Relaxed structures: Fm-3m LiCl(100) on P-3m1 Nd2O3(01-11)

6 cells of LiCl(100) on 3 of Nd2O3(01-11), with [01-1] along [1-213]; the film is strained by +3.8% and −1.9% in the plane and −0.4% along its normal. The learned potential PET-MAD placed the film on the substrate, for up to three pairs of terminations. DFT then relaxed up to 6 Å on each side of the interface, with the rest of the substrate held and the rest of the film rigid, and the same atoms of each slab alone.

The interface (48 Cl, 48 Li, 42 Nd and 63 O atoms), relaxed in r2SCAN+rVV10:
201
Lattice="-1.9206 6.8462 0 -11.5235 0 0 0 0 53.76" pbc="T T F"
O -9.603 5.877 7.01
O -5.762 5.877 7.01
O -1.921 5.877 7.01
Nd -11.526 4.708 7.651
Nd -7.685 4.708 7.651
Nd -3.844 4.708 7.651
O -9.602 2.781 8.046
O -5.761 2.781 8.046
O -1.92 2.781 8.046
Nd -11.524 1.029 8.172
Nd -7.683 1.029 8.172
Nd -3.842 1.029 8.172
O -11.522 6.766 8.884
O -7.681 6.766 8.884
O -3.84 6.766 8.884
O -11.522 4.23 9.939
O -7.681 4.23 9.939
O -3.84 4.23 9.939
Nd -9.603 3.062 10.628
Nd -5.762 3.062 10.628
Nd -1.921 3.062 10.628
O -11.524 1.26 10.821
O -7.683 1.26 10.821
O -3.842 1.26 10.821
Nd -11.523 6.3 11.167
Nd -7.681 6.3 11.167
Nd -3.84 6.3 11.167
O -9.601 5.154 11.846
O -5.759 5.154 11.846
O -1.918 5.154 11.846
O -9.603 2.55 13.001
O -5.762 2.55 13.001
O -1.921 2.55 13.001
Nd -11.524 1.449 13.658
Nd -7.682 1.449 13.658
Nd -3.841 1.449 13.658
O -11.524 6.465 13.909
O -7.682 6.465 13.909
O -3.841 6.465 13.909
Nd -9.603 4.635 14.16
Nd -5.762 4.635 14.16
Nd -1.921 4.635 14.16
O -11.524 3.535 14.817
O -7.682 3.535 14.817
O -3.841 3.535 14.817
O -11.524 0.933 15.908
O -7.682 0.933 15.908
O -3.841 0.933 15.908
Nd -11.524 6.679 16.565
Nd -7.682 6.679 16.565
Nd -3.841 6.679 16.565
O -9.603 4.849 16.817
O -5.762 4.849 16.817
O -1.921 4.849 16.817
Nd -11.524 3.019 17.068
Nd -7.682 3.019 17.068
Nd -3.841 3.019 17.068
O -9.603 1.919 17.725
O -5.762 1.919 17.725
O -1.921 1.919 17.725
O -11.524 6.163 18.816
O -7.682 6.163 18.816
O -3.841 6.163 18.816
Nd -9.603 5.063 19.473
Nd -5.762 5.063 19.473
Nd -1.921 5.063 19.473
O -11.524 3.233 19.724
O -7.682 3.233 19.724
O -3.841 3.233 19.724
Nd -9.603 1.403 19.975
Nd -5.762 1.403 19.975
Nd -1.921 1.403 19.975
O -11.524 0.302 20.632
O -7.682 0.302 20.632
O -3.841 0.302 20.632
O -9.622 4.499 21.696
O -5.754 4.511 21.712
O -1.92 4.511 21.72
Nd -11.519 3.39 22.386
Nd -7.694 3.423 22.372
Nd -3.841 3.441 22.404
O -9.596 1.567 22.699
O -5.757 1.643 22.75
O -1.92 1.597 22.73
Nd -9.634 6.609 22.898
Nd -5.775 6.606 22.91
Nd -1.896 6.589 22.918
O -11.512 5.431 23.542
O -7.711 5.482 23.476
O -3.845 5.504 23.6
O -11.483 2.864 24.639
O -7.715 2.963 24.629
O -3.789 2.961 24.661
O -4.04 0.171 25.302
Nd -1.919 1.743 25.256
Nd -5.767 1.905 25.258
O -7.701 0.078 25.39
Nd -9.572 1.815 25.369
O -13.405 6.8 25.398
Nd -7.683 5.083 25.724
Nd -11.483 4.936 25.774
Nd -3.706 4.954 25.833
O -5.733 4.031 26.424
O -1.815 3.72 26.498
O -9.548 3.877 26.516
Cl -2.266 0.553 28.135
Li -1.562 3.127 28.248
Li -9.412 3.68 28.349
Li -5.87 4.222 28.263
Cl -10.317 1.408 28.468
Cl -6.888 2.169 28.654
Cl -7.747 5.827 28.67
Cl -11.503 4.989 28.838
Li -8.181 0.205 28.938
Li -4.58 1.259 28.943
Cl -3.653 3.855 28.947
Li -2.11 6.361 28.934
Cl -8.218 0.243 31.334
Cl -4.666 1.351 31.307
Li -10.465 1.505 31.313
Li -6.95 2.55 31.264
Cl -1.202 2.57 31.276
Cl -9.194 3.658 31.253
Li -3.469 3.718 31.336
Li -11.451 4.776 31.336
Li -7.895 5.859 31.317
Cl -2.177 6.073 31.308
Cl -5.704 4.815 31.396
Li -2.471 0.266 31.456
Li -8.237 0.266 33.85
Cl -2.475 0.266 33.85
Cl -10.478 1.407 33.85
Li -4.716 1.407 33.85
Cl -6.957 2.548 33.85
Li -1.195 2.548 33.85
Li -9.197 3.689 33.85
Cl -3.436 3.689 33.85
Cl -11.438 4.83 33.85
Li -5.676 4.83 33.85
Cl -7.917 5.971 33.85
Li -2.155 5.971 33.85
Cl -8.237 0.266 36.382
Li -2.475 0.266 36.382
Li -10.478 1.407 36.382
Cl -4.716 1.407 36.382
Li -6.957 2.548 36.382
Cl -1.195 2.548 36.382
Cl -9.197 3.689 36.382
Li -3.436 3.689 36.382
Li -11.438 4.83 36.382
Cl -5.676 4.83 36.382
Li -7.917 5.971 36.382
Cl -2.155 5.971 36.382
Li -8.237 0.266 38.914
Cl -2.475 0.266 38.914
Cl -10.478 1.407 38.914
Li -4.716 1.407 38.914
Cl -6.957 2.548 38.914
Li -1.195 2.548 38.914
Li -9.197 3.689 38.914
Cl -3.436 3.689 38.914
Cl -11.438 4.83 38.914
Li -5.676 4.83 38.914
Cl -7.917 5.971 38.914
Li -2.155 5.971 38.914
Cl -8.237 0.266 41.446
Li -2.475 0.266 41.446
Li -10.478 1.407 41.446
Cl -4.716 1.407 41.446
Li -6.957 2.548 41.446
Cl -1.195 2.548 41.446
Cl -9.197 3.689 41.446
Li -3.436 3.689 41.446
Li -11.438 4.83 41.446
Cl -5.676 4.83 41.446
Li -7.917 5.971 41.446
Cl -2.155 5.971 41.446
Li -8.227 0.275 44.015
Cl -2.477 0.262 43.951
Cl -10.48 1.403 43.951
Li -4.706 1.415 44.015
Cl -6.959 2.544 43.951
Li -1.185 2.557 44.015
Li -9.187 3.698 44.015
Cl -3.438 3.685 43.951
Cl -11.44 4.826 43.951
Li -5.666 4.839 44.015
Cl -7.919 5.967 43.951
Li -2.145 5.98 44.015
Li -2.473 0.267 46.371
Li -10.475 1.408 46.371
Li -6.954 2.549 46.371
Li -3.433 3.69 46.371
Li -11.435 4.831 46.371
Li -7.914 5.972 46.371
Cl -8.236 0.263 46.547
Cl -4.715 1.404 46.547
Cl -1.194 2.545 46.547
Cl -9.196 3.686 46.547
Cl -5.675 4.827 46.547
Cl -2.154 5.968 46.547

The strained slab of Fm-3m LiCl(100) alone (48 Cl and 48 Li atoms), relaxed in r2SCAN+rVV10:
96
Lattice="-1.9206 6.8462 0 -11.5235 0 0 0 0 32" pbc="T T F"
Cl -2.542 0.28 7.103
Cl -10.543 1.419 7.104
Cl -7.021 2.563 7.102
Cl -3.496 3.704 7.103
Cl -11.503 4.846 7.102
Cl -7.981 5.981 7.103
Li -8.301 0.294 7.289
Li -4.79 1.418 7.288
Li -1.248 2.577 7.288
Li -9.26 3.711 7.29
Li -5.727 4.862 7.289
Li -2.224 5.975 7.287
Li -2.535 0.294 9.62
Li -10.54 1.421 9.622
Li -7.024 2.566 9.625
Li -3.503 3.709 9.626
Li -11.502 4.844 9.63
Li -7.976 5.995 9.621
Cl -8.3 0.282 9.697
Cl -4.781 1.425 9.697
Cl -1.258 2.56 9.697
Cl -9.264 3.707 9.697
Cl -5.739 4.842 9.696
Cl -2.22 5.991 9.697
Li -8.301 0.284 12.201
Cl -2.539 0.284 12.201
Cl -10.541 1.425 12.201
Li -4.78 1.425 12.201
Cl -7.02 2.566 12.201
Li -1.258 2.566 12.201
Li -9.261 3.707 12.201
Cl -3.499 3.707 12.201
Cl -11.502 4.848 12.201
Li -5.74 4.848 12.201
Cl -7.981 5.989 12.201
Li -2.219 5.989 12.201
Cl -8.301 0.284 14.733
Li -2.539 0.284 14.733
Li -10.541 1.425 14.733
Cl -4.78 1.425 14.733
Li -7.02 2.566 14.733
Cl -1.258 2.566 14.733
Cl -9.261 3.707 14.733
Li -3.499 3.707 14.733
Li -11.502 4.848 14.733
Cl -5.74 4.848 14.733
Li -7.981 5.989 14.733
Cl -2.219 5.989 14.733
Li -8.301 0.284 17.265
Cl -2.539 0.284 17.265
Cl -10.541 1.425 17.265
Li -4.78 1.425 17.265
Cl -7.02 2.566 17.265
Li -1.258 2.566 17.265
Li -9.261 3.707 17.265
Cl -3.499 3.707 17.265
Cl -11.502 4.848 17.265
Li -5.74 4.848 17.265
Cl -7.981 5.989 17.265
Li -2.219 5.989 17.265
Cl -8.301 0.284 19.797
Li -2.539 0.284 19.797
Li -10.541 1.425 19.797
Cl -4.78 1.425 19.797
Li -7.02 2.566 19.797
Cl -1.258 2.566 19.797
Cl -9.261 3.707 19.797
Li -3.499 3.707 19.797
Li -11.502 4.848 19.797
Cl -5.74 4.848 19.797
Li -7.981 5.989 19.797
Cl -2.219 5.989 19.797
Cl -2.541 0.28 22.302
Cl -10.543 1.422 22.302
Cl -7.022 2.563 22.302
Cl -3.501 3.704 22.302
Cl -11.504 4.845 22.302
Cl -7.982 5.986 22.302
Li -8.29 0.293 22.366
Li -4.769 1.434 22.366
Li -1.248 2.575 22.366
Li -9.251 3.716 22.366
Li -5.73 4.857 22.366
Li -2.209 5.998 22.366
Li -2.536 0.285 24.722
Li -10.538 1.426 24.722
Li -7.017 2.567 24.722
Li -3.496 3.708 24.722
Li -11.499 4.849 24.722
Li -7.978 5.99 24.722
Cl -8.3 0.281 24.898
Cl -4.778 1.422 24.898
Cl -1.257 2.563 24.898
Cl -9.26 3.704 24.898
Cl -5.739 4.845 24.898
Cl -2.218 5.986 24.898
